Relaxed structures from a DFT study of these cases:
- an O vacancy with added 2 H near the interface of amorphous Al2O3 on amorphous InGaZnO4
- an O vacancy near the interface of amorphous Al2O3 on amorphous InGaZnO4

They can include metastable forms and reference structures, such as a clean host or a free molecule. Learned potentials proposed many of the starting structures, and made any amorphous part.

A periodic cell (Al52Ga20H2In20O157Zn20, charge +3, net moment 1 μB), relaxed in r2SCAN:
271
Lattice="11 0 0 0 11 0 0 0 25.6374" pbc="T T T"
O 7.545 9.496 0.233
Ga 8.309 3.709 0.305
O 0.28 9.906 0.251
In 2.536 3.903 0.494
Zn 3.548 0.546 0.726
O 5.689 7.176 0.694
Zn 6.961 0.277 0.754
Ga 5.775 5.29 1.022
In 9.386 9.099 1.043
O 8.952 5.297 1.1
In 3.561 7.5 1.104
O 5.87 3.229 1.173
In 10.925 6.133 1.188
O 1.382 7.702 1.163
O 3.881 5.292 1.418
O 9.072 2.62 1.617
Zn 10.973 2.883 1.642
O 3.333 9.814 1.648
O 0.407 0.962 1.74
O 3.098 2.212 1.706
Zn 1.445 9.628 1.867
O 0.922 4.457 2.183
O 5.844 0.385 2.431
O 8.74 10.637 2.434
O 9.548 7.568 2.531
Ga 5.812 2.224 2.65
O 6.335 5.473 2.879
Zn 8.432 5.8 2.965
Ga 10.325 0.307 3.056
O 4.177 7.592 3.116
Zn 4.388 4.814 3.31
Ga 2.842 2.056 3.507
Zn 8.87 2.891 3.51
O 0.341 9.729 3.507
In 4.226 9.837 3.548
O 0.881 6.705 3.732
O 7.133 2.262 3.949
O 4.582 2.88 3.93
Ga 1.081 4.855 4.026
Ga 10.607 8.009 3.989
In 7.29 10.892 4.097
O 9.538 4.572 4.161
In 5.993 7.182 4.227
O 2.938 0.403 4.252
Zn 2.691 7.14 4.284
O 6.025 9.251 4.341
O 1.57 2.998 4.409
O 10.08 1.449 4.477
O 3.009 5.22 4.574
O 7.882 6.733 5.027
Zn 1.54 10.256 5.026
O 2.87 8.86 5.108
Ga 5.775 2.508 5.516
O 8.652 10.04 5.461
Zn 0.065 2.896 5.722
O 6.346 0.788 5.817
O 10.515 8.088 5.801
In 8.512 4.825 5.979
O 0.744 4.875 5.982
O 4.944 6.818 6.039
O 6.544 4.067 6.218
In 9.652 0.563 6.413
In 2.707 4.039 6.357
In 8.532 8.17 6.538
O 4.128 2.42 6.587
O 0.697 10.748 6.695
O 9.375 2.837 6.788
Zn 0.235 6.542 6.753
In 3.857 8.327 6.877
Zn 2.771 0.924 7.039
O 1.431 2.453 7.161
Zn 5.437 5.363 7.164
O 4.099 10.391 7.284
O 9.334 6.159 7.426
O 1.671 7.706 7.574
In 6.356 10.864 7.631
O 6.991 8.83 7.771
Ga 0.718 9.329 7.884
O 8.432 0.522 8.107
O 3.883 4.546 8.094
Ga 4.372 2.691 8.546
O 6.06 1.888 8.592
In 8.063 2.667 8.556
O 10.04 9.055 8.638
H 7.542 4.433 8.713
In 0.468 2.872 8.952
O 4.245 8.283 9.006
O 3.29 1.135 9.094
O 5.835 6.056 9.08
H 6.65 5.529 9.241
Ga 3.88 10.205 9.185
Zn 9.326 5.495 9.272
O 1.95 9.663 9.321
Zn 2.282 7.606 9.438
O 0.046 0.933 9.505
O 9.688 3.642 9.661
In 6.335 8.214 9.67
O 5.696 10.406 9.762
In 9.334 10.951 9.966
O 1.84 3.859 10.065
Zn 1.704 0.343 10.238
Ga 4.444 5.241 10.204
O 0.017 6.531 10.188
O 8.184 7.075 10.177
Ga 9.863 7.948 10.156
O 4.564 3.382 10.357
Zn 6.098 1.283 10.525
O 8.052 1.532 10.557
O 3.033 6.442 10.704
Ga 2.975 2.936 11.29
O 9.74 9.393 11.305
In 1.155 5.254 11.58
O 2.192 1.358 11.733
In 9.176 2.793 11.796
O 5.357 5.947 11.777
O 3.375 9.389 11.77
Zn 7.516 6.292 11.945
Ga 4.202 7.536 11.892
O 5.888 8.5 11.924
O 5.187 1.255 12.201
O 10.98 3.593 12.278
O 8.163 4.57 12.362
Zn 4.983 10.354 12.401
O 2.88 4.256 12.527
O 10.1 1.016 12.756
Ga 0.913 1.258 13.046
Ga 9.798 8.959 13.109
O 8.295 7.767 13.183
O 0.555 8.262 13.339
Ga 2.296 9.123 13.293
Zn 4.385 4.972 13.387
O 3.3 7.367 13.457
Ga 5.927 2.079 13.642
O 0.575 5.599 13.599
O 7.791 2.205 13.699
Ga 6.693 8.462 13.748
O 5.896 3.893 13.938
O 1.514 10.733 13.891
Al 7.767 4.093 14.024
O 6.239 10.213 14.035
Al 0.078 3.981 14.072
O 0.997 2.491 14.348
Al 0.662 6.983 14.593
O 9.494 9.942 14.603
In 9.303 1.08 14.788
O 9.438 3.79 14.831
O 7.49 5.6 15.021
O 3.138 9.248 15.066
O 5.762 7.628 15.206
O 5.329 1.487 15.328
O 4.15 5.717 15.316
Al 3.672 7.527 15.293
O 10.235 7.249 15.576
Al 1.962 10.446 15.621
Al 6.179 10.957 15.643
O 1.994 6.789 15.689
O 3.082 3.418 15.827
Al 5.848 5.715 15.812
Al 8.677 6.501 16.023
Al 1.43 2.523 16.084
O 0.671 4.276 16.055
Al 2.463 5.065 16.055
Al 9.857 8.981 16.059
O 7.818 0.346 16.202
O 2.271 0.996 16.302
Al 4.613 2.78 16.388
O 8.222 8.245 16.368
O 0.496 9.669 16.363
O 10.544 1.878 16.489
Al 9.83 3.585 16.66
O 5.77 4.116 16.74
O 5.556 9.771 16.785
Al 6.545 8.239 16.925
O 8.097 2.831 17.248
O 8.96 5.173 17.195
O 3.971 7.687 17.267
O 6.66 6.403 17.366
Al 7.295 4.35 17.605
O 2.753 10.168 17.714
Al 7.91 1.169 17.768
O 2.495 5.237 17.834
Al 4.221 9.326 17.845
O 4.325 1.945 17.901
Al 2.664 1.064 18.13
O 1.556 2.58 18.053
Al 1.01 9.598 18.069
Al 2.751 6.898 18.298
O 10.346 3.534 18.497
O 10.19 9.098 18.545
Al 10.895 1.788 18.62
Al 1.171 4.293 18.64
O 1.366 7.944 18.55
O 6.506 0.549 18.655
O 6.769 8.516 18.715
O 0.879 0.205 18.84
O 9.331 0.817 18.758
O 0.143 5.737 19.031
Al 7.214 6.799 19.144
Al 9.45 5.023 19.246
Al 10.693 7.444 19.204
O 7.48 4.758 19.326
Al 5.138 1.546 19.449
O 8.966 6.836 19.374
O 4.574 9.366 19.642
Al 9.487 10.307 19.655
Al 6.405 9.988 19.788
O 3.358 0.935 19.876
O 3.482 6.761 19.907
O 1.919 4.206 20.326
O 5.961 6.406 20.355
O 0.445 1.917 20.456
O 5.974 2.829 20.462
O 8.009 10.182 20.534
Al 0.986 0.205 20.718
Al 4.854 7.784 20.741
Al 6.147 4.642 20.779
O 5.577 0.376 20.88
O 2.127 9.792 20.87
Al 3.808 10.549 20.935
O 9.73 4.639 20.982
Al 2.966 5.473 20.972
O 0.131 7.506 21.009
O 10.488 10.301 21.077
Al 1.339 2.978 21.476
O 6.193 8.793 21.487
O 4.356 4.607 21.654
Al 6.564 1.664 21.825
Al 10.995 5.67 21.84
Al 1.745 8.275 21.822
O 1.724 6.343 21.976
O 3.611 8.16 22.046
O 8.235 2.304 22.248
Al 7.593 9.617 22.156
O 7.164 4.847 22.302
Al 8.792 4.103 22.394
O 1.004 0.47 22.543
O 2.716 2.439 22.513
O 0.529 4.018 22.642
O 3.888 10.918 22.77
Al 4.14 3.391 22.937
Al 10.616 10.242 22.884
O 6.992 0.102 23.044
O 9.075 9.067 22.994
O 5.6 2.406 23.148
O 9.787 5.955 23.104
Al 2.484 0.839 23.322
O 0.791 8.862 23.29
Al 6.588 5.76 23.712
O 5.016 6.399 23.684
Al 4.158 7.878 23.676
Al 9.268 7.461 23.791
Al 5.353 10.812 23.785
Al 8.665 1.653 23.865
O 9.998 0.511 24.191
O 9.323 3.51 24.169
O 7.57 7.171 24.216
Al 0.099 3.936 24.326
O 5.341 9.106 24.287
O 4.054 3.489 24.713
O 2.817 7.995 24.788
O 2.163 0.532 24.989
Al 5.701 2.619 25.037
Al 1.036 8.381 25.041
O 6.726 4.603 25.086
O 7.502 1.949 25.19
O 0.992 5.155 25.221
O 10.265 7.661 25.248
Al 6.547 8.219 25.234
O 5.194 0.801 25.269
O 0.598 2.58 25.345
Al 0.45 0.738 25.509

A periodic cell (Al52Ga20H2In20O157Zn20, charge +3, net moment 1 μB), relaxed in r2SCAN:
271
Lattice="11 0 0 0 11 0 0 0 25.6374" pbc="T T T"
O 7.5 9.52 0.186
O 0.243 9.9 0.196
Ga 8.294 3.722 0.299
In 2.504 3.93 0.488
Zn 3.517 0.619 0.734
O 5.651 7.207 0.677
Zn 7.008 0.324 0.788
Ga 5.75 5.319 1.012
In 9.342 9.07 0.957
O 8.933 5.305 1.092
In 3.537 7.518 1.102
O 5.83 3.279 1.17
In 10.914 6.135 1.192
O 1.361 7.725 1.163
O 3.852 5.326 1.407
O 9.057 2.63 1.623
Zn 10.974 2.88 1.624
O 0.368 0.944 1.679
O 2.995 2.237 1.731
O 3.278 9.923 1.721
Zn 1.386 9.659 1.822
O 0.906 4.468 2.164
O 8.648 10.601 2.337
O 5.944 0.532 2.51
O 9.482 7.588 2.499
Ga 5.83 2.369 2.71
Ga 10.227 0.298 2.93
O 6.308 5.567 2.867
Zn 8.375 5.843 2.916
O 4.109 7.623 3.132
Zn 4.301 4.86 3.297
Ga 2.763 2.171 3.539
Zn 8.929 2.948 3.519
O 0.257 9.742 3.461
In 4.093 9.864 3.615
O 0.781 6.683 3.719
O 4.502 2.949 3.913
O 7.082 2.828 3.977
Ga 10.526 8.017 3.966
In 7.252 10.789 4.047
O 9.688 4.673 4.113
Ga 0.836 4.818 4.059
Zn 2.579 7.129 4.223
O 9.899 1.394 4.331
In 5.931 7.196 4.271
O 1.351 2.982 4.372
O 5.874 9.289 4.435
O 2.885 0.546 4.46
O 2.958 5.243 4.601
O 7.856 6.772 5.045
O 2.717 8.902 5.046
Zn 1.368 10.3 5.006
O 8.566 9.945 5.415
Ga 5.946 2.729 5.527
O 6.593 0.971 5.743
O 10.477 8.076 5.78
In 8.582 4.865 5.905
Zn 0.186 2.936 5.999
O 0.799 4.896 6.09
O 4.935 6.878 6.11
In 9.522 0.589 6.226
O 6.666 4.227 6.406
Zn 3.06 1.095 6.473
O 4.308 2.635 6.545
In 2.829 4.265 6.479
O 9.353 2.834 6.63
In 8.534 8.159 6.595
O 0.487 10.777 6.64
Zn 0.261 6.586 6.764
In 3.735 8.396 6.797
O 4.16 10.547 7.101
O 1.676 2.444 7.159
Zn 5.695 5.627 7.379
O 9.383 6.119 7.447
O 1.662 7.762 7.529
In 6.395 10.931 7.532
Ga 0.703 9.388 7.828
O 7.068 8.929 7.886
O 8.53 0.485 8.049
O 4.109 4.669 8.175
O 6.176 1.892 8.512
In 8.218 2.579 8.52
Ga 4.517 2.778 8.518
O 10.059 8.94 8.612
O 4.076 8.464 8.849
H 7.727 4.308 8.908
Ga 3.752 10.506 8.961
O 3.348 1.381 9.138
Zn 9.391 5.051 9.079
In 0.966 2.389 9.155
O 6.13 6.313 9.241
O 1.962 9.795 9.165
O 10.04 3.311 9.55
Zn 2.294 7.636 9.482
In 5.992 8.41 9.619
H 7.794 6.569 9.69
O 5.538 10.527 9.696
In 9.36 10.802 9.88
O 0.183 0.671 9.953
O 2.053 3.823 10.079
Ga 10.101 7.801 10.102
Ga 4.808 5.287 10.163
O 8.625 6.577 10.246
O 0.583 6.784 10.283
O 4.848 3.42 10.362
Zn 6.13 1.336 10.491
O 8.101 1.403 10.54
O 3.343 6.436 10.643
Zn 1.742 10.817 10.801
O 9.7 9.22 11.241
Ga 3.244 2.873 11.257
In 1.378 5.2 11.568
O 2.224 1.429 11.742
In 9.288 2.655 11.726
O 3.053 9.63 11.776
O 5.682 8.594 11.88
O 5.549 5.886 11.964
Ga 4.292 7.322 11.989
Zn 7.561 6.142 12.096
O 5.155 1.301 12.168
O 10.975 3.679 12.272
Zn 4.782 10.418 12.332
O 8.245 4.407 12.368
O 3.02 4.186 12.523
O 10.2 1.043 12.828
Ga 1.019 1.289 13.108
O 8.175 7.768 13.097
Ga 9.751 8.885 13.058
O 3.279 7.44 13.449
O 0.514 8.254 13.371
Ga 2.236 9.129 13.366
Zn 4.468 4.83 13.47
O 0.698 5.585 13.58
Ga 5.974 1.974 13.656
O 7.83 2.097 13.734
Ga 6.609 8.512 13.704
O 5.972 3.785 13.966
Al 7.815 3.986 14.049
O 6.159 10.255 13.999
O 1.48 10.75 13.99
Al 0.099 4.014 14.092
O 1.073 2.573 14.342
O 9.44 9.883 14.537
Al 0.661 6.957 14.595
In 9.34 1.016 14.811
O 9.467 3.786 14.837
O 7.493 5.572 14.976
O 3.121 9.243 15.101
O 5.752 7.647 15.179
O 4.171 5.721 15.293
Al 3.68 7.532 15.313
O 5.324 1.465 15.354
O 10.199 7.197 15.529
Al 6.167 10.937 15.648
O 2.002 6.789 15.684
Al 1.966 10.437 15.714
O 3.101 3.433 15.843
Al 5.869 5.714 15.81
Al 8.64 6.472 16.037
Al 9.842 8.944 15.994
Al 1.442 2.542 16.097
O 0.675 4.294 16.07
Al 2.47 5.072 16.068
O 7.821 0.278 16.207
O 2.279 1.018 16.32
Al 4.616 2.767 16.409
O 8.225 8.235 16.363
O 0.443 9.659 16.382
O 10.563 1.87 16.454
Al 9.83 3.561 16.663
O 5.772 4.114 16.74
O 5.532 9.757 16.781
Al 6.55 8.252 16.926
O 8.089 2.778 17.217
O 8.928 5.13 17.183
O 6.671 6.421 17.329
O 3.965 7.668 17.276
Al 7.294 4.284 17.614
O 2.715 10.148 17.673
Al 7.902 1.123 17.766
O 2.507 5.237 17.842
Al 4.195 9.315 17.845
O 4.313 1.946 17.925
O 1.546 2.593 18.064
Al 0.96 9.584 18.101
Al 2.645 1.066 18.152
Al 2.743 6.893 18.328
O 10.322 3.513 18.492
Al 1.167 4.305 18.64
O 1.36 7.937 18.557
O 10.192 9.095 18.615
O 6.489 0.531 18.651
Al 10.891 1.787 18.654
O 6.763 8.515 18.711
O 0.885 0.215 18.84
O 9.33 0.806 18.753
O 0.117 5.736 18.953
Al 7.198 6.791 19.131
Al 9.44 5.021 19.231
O 7.459 4.735 19.316
O 8.943 6.819 19.339
Al 10.68 7.439 19.251
Al 5.124 1.523 19.467
O 4.552 9.352 19.633
Al 9.466 10.308 19.681
Al 6.386 9.975 19.797
O 3.343 0.903 19.883
O 3.458 6.753 19.94
O 1.887 4.237 20.338
O 5.941 6.394 20.331
O 0.442 1.92 20.464
O 5.964 2.813 20.466
O 7.984 10.195 20.544
Al 0.975 0.205 20.733
Al 4.841 7.774 20.745
Al 6.134 4.63 20.776
O 5.562 0.359 20.885
O 2.084 9.774 20.86
O 9.743 4.669 20.959
Al 2.954 5.475 21.03
O 0.109 7.463 21.006
Al 3.777 10.507 20.954
O 10.455 10.352 21.097
Al 1.311 2.999 21.483
O 6.189 8.78 21.474
O 4.363 4.593 21.657
Al 6.558 1.662 21.832
Al 0.021 5.723 21.832
Al 1.691 8.217 21.79
O 3.599 8.215 22.026
O 1.783 6.305 22.094
O 8.224 2.334 22.248
Al 7.57 9.626 22.165
O 7.159 4.862 22.289
Al 8.813 4.156 22.389
O 2.692 2.455 22.512
O 0.998 0.465 22.558
O 0.478 4.013 22.639
O 3.875 10.939 22.778
Al 4.126 3.386 22.941
Al 10.599 10.239 22.884
O 6.974 0.116 23.048
O 9.052 9.074 23.001
O 9.758 5.935 23.089
O 5.581 2.396 23.159
Al 2.474 0.854 23.323
O 0.763 8.845 23.273
Al 6.565 5.772 23.692
O 5 6.435 23.657
Al 4.125 7.908 23.656
Al 9.25 7.452 23.762
Al 5.337 10.847 23.804
Al 8.655 1.691 23.86
O 9.975 0.531 24.181
O 9.303 3.528 24.184
O 7.55 7.18 24.205
Al 0.078 3.958 24.322
O 5.309 9.131 24.267
O 4.031 3.495 24.716
O 2.806 8.029 24.799
O 2.151 0.543 24.989
Al 5.684 2.637 25.049
Al 1.016 8.374 25.014
O 6.702 4.626 25.075
O 7.487 1.973 25.195
O 0.973 5.18 25.209
O 10.251 7.635 25.224
Al 6.509 8.235 25.2
O 5.183 0.82 25.306
O 0.587 2.595 25.325
Al 0.425 0.748 25.461

A periodic cell (Al52Ga20H2In20O157Zn20, charge +3, net moment 1 μB), relaxed in r2SCAN:
271
Lattice="11 0 0 0 11 0 0 0 25.6374" pbc="T T T"
O 7.54 9.496 0.23
O 0.279 9.904 0.249
Ga 8.303 3.71 0.296
In 2.529 3.897 0.488
Zn 3.549 0.539 0.727
O 5.683 7.173 0.693
Zn 6.962 0.28 0.75
Ga 5.765 5.285 1.017
In 9.382 9.1 1.036
O 8.948 5.295 1.092
In 3.554 7.498 1.101
O 5.863 3.23 1.167
In 10.921 6.131 1.19
O 1.377 7.699 1.161
O 3.871 5.29 1.408
O 9.064 2.614 1.603
Zn 10.965 2.879 1.634
O 3.332 9.807 1.647
O 0.406 0.96 1.738
O 3.094 2.209 1.701
Zn 1.442 9.623 1.867
O 0.914 4.448 2.182
O 5.847 0.392 2.425
O 8.738 10.642 2.424
O 9.537 7.57 2.525
Ga 5.804 2.229 2.648
O 6.318 5.468 2.875
Zn 8.413 5.809 2.947
Ga 10.325 0.301 3.053
O 4.154 7.582 3.118
Zn 4.365 4.811 3.3
Ga 2.834 2.048 3.5
Zn 8.861 2.881 3.492
O 0.334 9.723 3.507
In 4.21 9.821 3.557
O 0.863 6.698 3.723
O 4.57 2.878 3.926
O 7.12 2.276 3.952
Ga 1.054 4.848 4.024
Ga 10.593 8.005 3.988
O 9.534 4.567 4.131
In 7.282 10.884 4.08
O 2.923 0.389 4.232
In 5.966 7.177 4.228
Zn 2.67 7.135 4.292
O 6.022 9.244 4.316
O 1.564 2.987 4.415
O 10.07 1.442 4.476
O 2.988 5.215 4.566
O 7.864 6.724 4.999
Zn 1.537 10.248 5.027
O 2.86 8.848 5.125
O 8.65 10.011 5.429
Ga 5.768 2.493 5.517
Zn 0.045 2.879 5.727
O 6.365 0.777 5.815
O 10.503 8.067 5.803
In 8.486 4.811 5.928
O 0.715 4.858 5.976
O 4.934 6.837 6.052
O 6.531 4.055 6.242
In 2.689 3.998 6.322
In 9.639 0.531 6.395
In 8.514 8.154 6.521
O 4.117 2.37 6.564
O 0.683 10.737 6.693
O 9.33 2.83 6.77
Zn 0.224 6.525 6.759
In 3.786 8.287 6.932
Zn 2.753 0.91 7.061
O 1.401 2.442 7.171
Zn 5.387 5.358 7.151
O 4.079 10.371 7.295
O 9.29 6.146 7.394
O 1.66 7.689 7.59
In 6.321 10.84 7.623
O 7 8.813 7.789
Ga 0.717 9.313 7.878
O 3.854 4.509 8.03
O 8.424 0.474 8.09
In 8.078 2.602 8.538
Ga 4.371 2.701 8.52
O 6.068 1.898 8.575
O 10.044 9.034 8.639
H 7.45 4.42 8.772
In 0.448 2.936 8.954
O 4.222 8.289 9.043
O 3.295 1.149 9.098
O 5.786 6.061 9.105
Zn 8.893 5.417 9.153
H 6.58 5.492 9.228
Ga 3.859 10.192 9.203
O 1.929 9.693 9.319
O 0.001 0.998 9.524
O 9.646 3.687 9.627
Zn 2.125 7.594 9.556
In 6.313 8.218 9.677
O 5.69 10.419 9.754
In 9.336 10.915 9.948
O 1.844 3.877 10.071
Zn 1.673 0.39 10.199
O 8.246 7.02 10.18
Ga 9.921 7.903 10.151
O 4.579 3.389 10.338
Ga 4.488 5.243 10.312
O 0.356 6.803 10.305
Zn 6.1 1.286 10.514
O 8.064 1.521 10.541
O 3.111 6.449 10.733
Ga 2.985 2.927 11.267
O 9.706 9.365 11.294
In 1.215 5.284 11.607
O 2.193 1.358 11.722
In 9.192 2.792 11.777
O 5.416 5.956 11.85
O 3.383 9.396 11.786
Ga 4.217 7.553 11.907
O 5.904 8.514 11.906
Zn 7.526 6.282 11.983
O 5.196 1.265 12.195
O 10.975 3.644 12.259
O 8.161 4.548 12.36
Zn 4.983 10.367 12.403
O 2.932 4.252 12.504
O 10.119 1.036 12.757
Ga 0.934 1.256 13.053
Ga 9.804 8.949 13.096
O 8.297 7.757 13.189
Ga 2.299 9.125 13.304
Zn 4.399 4.969 13.424
O 0.559 8.266 13.365
O 3.31 7.37 13.469
Ga 5.938 2.073 13.645
O 0.639 5.594 13.633
O 7.801 2.195 13.704
Ga 6.7 8.464 13.749
O 1.522 10.737 13.903
O 5.907 3.882 13.96
Al 7.776 4.083 14.029
O 6.238 10.213 14.032
Al 0.079 3.988 14.057
O 1.016 2.514 14.335
Al 0.674 6.987 14.617
O 9.491 9.937 14.586
In 9.31 1.074 14.785
O 9.449 3.8 14.828
O 7.495 5.597 15.021
O 3.143 9.25 15.075
O 5.767 7.631 15.205
O 5.332 1.482 15.329
O 4.157 5.72 15.328
Al 3.682 7.532 15.302
O 10.235 7.243 15.582
Al 1.968 10.445 15.636
Al 6.183 10.955 15.643
O 2.005 6.799 15.717
O 3.087 3.422 15.826
Al 5.857 5.714 15.819
Al 8.675 6.499 16.031
Al 9.855 8.981 16.043
Al 1.431 2.526 16.079
O 0.675 4.275 16.084
Al 2.466 5.067 16.064
O 7.824 0.335 16.2
O 2.273 1.002 16.3
Al 4.617 2.781 16.387
O 8.223 8.249 16.365
O 0.489 9.671 16.365
O 10.549 1.876 16.471
Al 9.84 3.583 16.658
O 5.774 4.116 16.749
O 5.558 9.773 16.786
Al 6.547 8.243 16.927
O 8.101 2.822 17.24
O 8.96 5.167 17.198
O 3.985 7.688 17.272
O 6.67 6.408 17.364
Al 7.301 4.337 17.609
O 2.748 10.167 17.704
Al 7.916 1.162 17.765
O 2.51 5.234 17.843
Al 4.221 9.33 17.845
O 4.326 1.943 17.899
Al 2.664 1.065 18.129
O 1.556 2.577 18.056
Al 1.004 9.596 18.073
Al 2.755 6.899 18.295
O 10.343 3.525 18.499
Al 10.899 1.786 18.63
Al 1.171 4.293 18.629
O 1.37 7.943 18.551
O 10.194 9.095 18.558
O 6.509 0.549 18.654
O 6.774 8.518 18.716
O 0.882 0.203 18.843
O 9.335 0.813 18.755
O 0.141 5.735 19.015
Al 7.217 6.8 19.144
Al 9.452 5.02 19.243
Al 10.697 7.44 19.204
O 7.481 4.754 19.326
Al 5.14 1.545 19.446
O 8.969 6.833 19.375
O 4.574 9.367 19.641
Al 9.487 10.305 19.659
Al 6.407 9.988 19.788
O 3.36 0.932 19.873
O 3.483 6.763 19.907
O 1.912 4.209 20.322
O 5.962 6.406 20.351
O 0.444 1.914 20.461
O 5.973 2.829 20.459
O 8.009 10.184 20.536
Al 0.985 0.203 20.722
Al 4.854 7.783 20.74
Al 6.147 4.641 20.775
O 5.578 0.375 20.879
O 2.127 9.791 20.87
Al 3.809 10.548 20.934
O 9.734 4.638 20.979
Al 2.964 5.472 20.965
O 0.133 7.497 21.01
O 10.486 10.301 21.081
Al 1.338 2.981 21.474
O 6.193 8.793 21.486
O 4.355 4.606 21.648
Al 6.562 1.664 21.821
Al 10.995 5.67 21.842
Al 1.745 8.274 21.822
O 1.726 6.341 21.977
O 3.611 8.162 22.045
O 8.234 2.303 22.243
Al 7.592 9.616 22.157
O 7.163 4.846 22.298
Al 8.791 4.102 22.39
O 1.004 0.466 22.547
O 2.714 2.437 22.508
O 0.53 4.019 22.643
O 3.888 10.918 22.768
Al 4.138 3.39 22.931
Al 10.614 10.239 22.886
O 6.993 0.101 23.045
O 9.073 9.064 22.994
O 5.598 2.406 23.143
O 9.785 5.952 23.103
Al 2.484 0.839 23.322
O 0.789 8.858 23.289
Al 6.585 5.758 23.707
O 5.013 6.397 23.68
Al 4.155 7.876 23.674
Al 9.265 7.458 23.79
Al 5.352 10.81 23.784
Al 8.66 1.649 23.86
O 9.994 0.508 24.191
O 9.32 3.508 24.164
O 7.566 7.17 24.215
Al 0.094 3.935 24.325
O 5.337 9.104 24.285
O 4.05 3.487 24.707
O 2.813 7.991 24.786
O 2.163 0.532 24.989
Al 5.696 2.617 25.032
Al 1.033 8.377 25.039
O 6.721 4.602 25.081
O 7.496 1.949 25.183
O 0.985 5.153 25.222
O 10.262 7.659 25.246
Al 6.543 8.217 25.234
O 5.19 0.8 25.265
O 0.596 2.578 25.341
Al 0.45 0.735 25.506
